Relaxed crystal structures

K2PtAt6 (P4/mnc), relaxed in r2SCAN+rVV10:
{"group": "P4/mnc", "cell": {"a": 7.63, "c": 12.252}, "sites": [["K", "4d", 0, 0.5, 0.25], ["Pt", "2a", 0, 0, 0], ["At", "4e", 0, 0, 0.2275], ["At", "8h", 0.1979, 0.3091, 0]]}

K2ReI6 (P4/mnc), relaxed in r2SCAN+rVV10:
{"group": "P4/mnc", "cell": {"a": 7.656, "c": 11.738}, "sites": [["K", "4d", 0, 0.5, 0.25], ["Re", "2a", 0, 0, 0], ["I", "4e", 0, 0, 0.2338], ["I", "8h", 0.1932, 0.2998, 0]]}

Tl2TeI6 (P4/mnc), relaxed in r2SCAN+rVV10:
{"group": "P4/mnc", "cell": {"a": 7.758, "c": 11.961}, "sites": [["Tl", "4d", 0, 0.5, 0.25], ["Te", "2a", 0, 0, 0], ["I", "4e", 0, 0, 0.2465], ["I", "8h", 0.1979, 0.323, 0]]}

Ba6Pb2O (P4/mnc), relaxed in r2SCAN+rVV10:
{"group": "P4/mnc", "cell": {"a": 7.849, "c": 11.368}, "sites": [["Pb", "4d", 0, 0.5, 0.25], ["O", "2a", 0, 0, 0], ["Ba", "4e", 0, 0, 0.2415], ["Ba", "8h", 0.1968, 0.2871, 0]]}

K2TiAt6 (P4/mnc), relaxed in r2SCAN+rVV10:
{"group": "P4/mnc", "cell": {"a": 7.826, "c": 12.188}, "sites": [["K", "4d", 0, 0.5, 0.25], ["Ti", "2a", 0, 0, 0], ["At", "4e", 0, 0, 0.2378], ["At", "8h", 0.193, 0.3077, 0]]}

K2SeAt6 (P4/mnc), relaxed in r2SCAN+rVV10:
{"group": "P4/mnc", "cell": {"a": 7.77, "c": 12.354}, "sites": [["K", "4d", 0, 0.5, 0.25], ["Se", "2a", 0, 0, 0], ["At", "4e", 0, 0, 0.2368], ["At", "8h", 0.2035, 0.3193, 0]]}

K2TiAt2I4 (P4/mnc), relaxed in r2SCAN+rVV10:
{"group": "P4/mnc", "cell": {"a": 7.685, "c": 11.967}, "sites": [["K", "4d", 0, 0.5, 0.25], ["Ti", "2a", 0, 0, 0], ["At", "4e", 0, 0, 0.242], ["I", "8h", 0.1877, 0.3033, 0]]}

K2TiAt6 (P21/c), no spin, relaxed in r2SCAN+rVV10:
{"group": "P2_1/c", "cell": {"a": 7.89, "b": 8.22, "c": 13.868, "beta": 124.07}, "sites": [["K", "4e", 0.2823, 0.0773, 0.7506], ["Ti", "2a", 0, 0, 0], ["At", "4e", 0.166, 0.4993, 0.7436], ["At", "4e", 0.223, 0.7068, 0.0314], ["At", "4e", 0.3365, 0.1934, 0.0386]]}

K2IrAt6 (P4/mnc), relaxed in r2SCAN+rVV10:
{"group": "P4/mnc", "cell": {"a": 7.414, "c": 12.701}, "sites": [["K", "4d", 0, 0.5, 0.25], ["Ir", "2a", 0, 0, 0], ["At", "4e", 0, 0, 0.22], ["At", "8h", 0.1927, 0.321, 0]]}

K2PtAt6 (P21/c), relaxed in r2SCAN+rVV10:
{"group": "P2_1/c", "cell": {"a": 7.66, "b": 7.696, "c": 14.058, "beta": 120.8}, "sites": [["K", "4e", 0.2868, 0.0566, 0.7506], ["Pt", "2a", 0, 0, 0], ["At", "4e", 0.1797, 0.5233, 0.7295], ["At", "4e", 0.2038, 0.6945, 0.0063], ["At", "4e", 0.3255, 0.1973, 0.0223]]}

K2PtAt6 (I4/mmm), relaxed in r2SCAN+rVV10:
{"group": "I4/mmm", "cell": {"a": 8.763, "c": 9.456}, "sites": [["K", "4d", 0, 0.5, 0.25], ["Pt", "2a", 0, 0, 0], ["At", "4e", 0, 0, 0.2949], ["At", "8h", 0.2246, 0.2246, 0]]}
